Relaxed structures from a DFT study of a free-standing (001) film of 6 cation layers cut from θ (C2/m) Al2O3; indexed on a 11.8 × 2.9 × 5.6 Å cell, 2×1 cell, with 1 H2O taken up on each face per 34 Å² cell

They can include metastable forms, forms that only their symmetry keeps from distorting, and reference structures, such as a clean host or a free molecule. Many lattices were held, and may come from another functional. Learned potentials proposed many of the starting structures, and made any amorphous part.

A film (24 Al, 4 H and 38 O atoms), relaxed in r2SCAN+rVV10:
66
Lattice="5.8074 0 0 1.4518 5.8857 0 0 0 30.9" pbc="T T F"
H 5.782 3.967 7.011
O 2.902 1.542 7.232
H 2.887 2.954 7.417
O 5.81 3.611 7.903
O 2.907 3.875 7.903
O 5.785 0.151 8.303
Al 1.617 0.911 8.334
Al 4.187 0.954 8.348
O 4.382 5.739 8.915
Al 1.469 4.072 9.007
Al 4.33 3.991 9.072
O 1.466 2.184 9.631
O 4.343 2.2 9.653
O 2.862 4.183 10.404
O 5.855 4.169 10.352
Al 2.891 2.349 11.013
Al 5.823 2.335 10.974
O 5.802 0.498 11.257
O 2.908 0.527 11.394
Al 2.903 5.477 11.631
Al 5.806 5.454 11.611
O 1.44 2.648 12.139
O 4.368 2.682 12.123
O 2.897 5.057 13.328
O 5.815 5.053 13.319
Al 1.45 2.26 13.844
Al 4.357 2.27 13.829
O 2.907 1.331 14.136
O 5.803 1.321 14.12
Al 1.449 5.375 14.462
Al 4.358 5.379 14.453
O 1.451 3.547 15.09
O 4.357 3.553 15.085
O 2.905 5.539 15.81
O 5.807 5.533 15.815
Al 2.908 3.712 16.438
Al 5.806 3.707 16.446
O 2.909 1.879 16.78
O 5.804 1.87 16.764
Al 1.455 0.941 17.056
Al 4.355 0.93 17.071
O 1.461 4.029 17.572
O 4.35 4.033 17.581
O 4.346 0.518 18.777
O 1.466 0.552 18.76
Al 1.455 3.609 19.269
Al 4.36 3.632 19.289
O 5.806 2.674 19.506
O 2.912 2.703 19.643
Al 2.891 0.865 19.926
Al 5.823 0.852 19.886
O 1.497 4.903 20.496
O 4.311 4.917 20.547
O 4.371 1 21.247
O 1.44 1.017 21.269
Al 5.836 5.095 21.827
Al 2.89 5.014 21.892
O 5.784 3.347 21.985
Al 4.527 2.246 22.552
Al 1.289 2.289 22.566
O 2.929 3.05 22.597
O 1.452 5.211 22.996
O 4.356 5.476 22.997
H 5.827 0.245 23.483
O 5.812 1.658 23.669
H 4.384 5.121 23.889
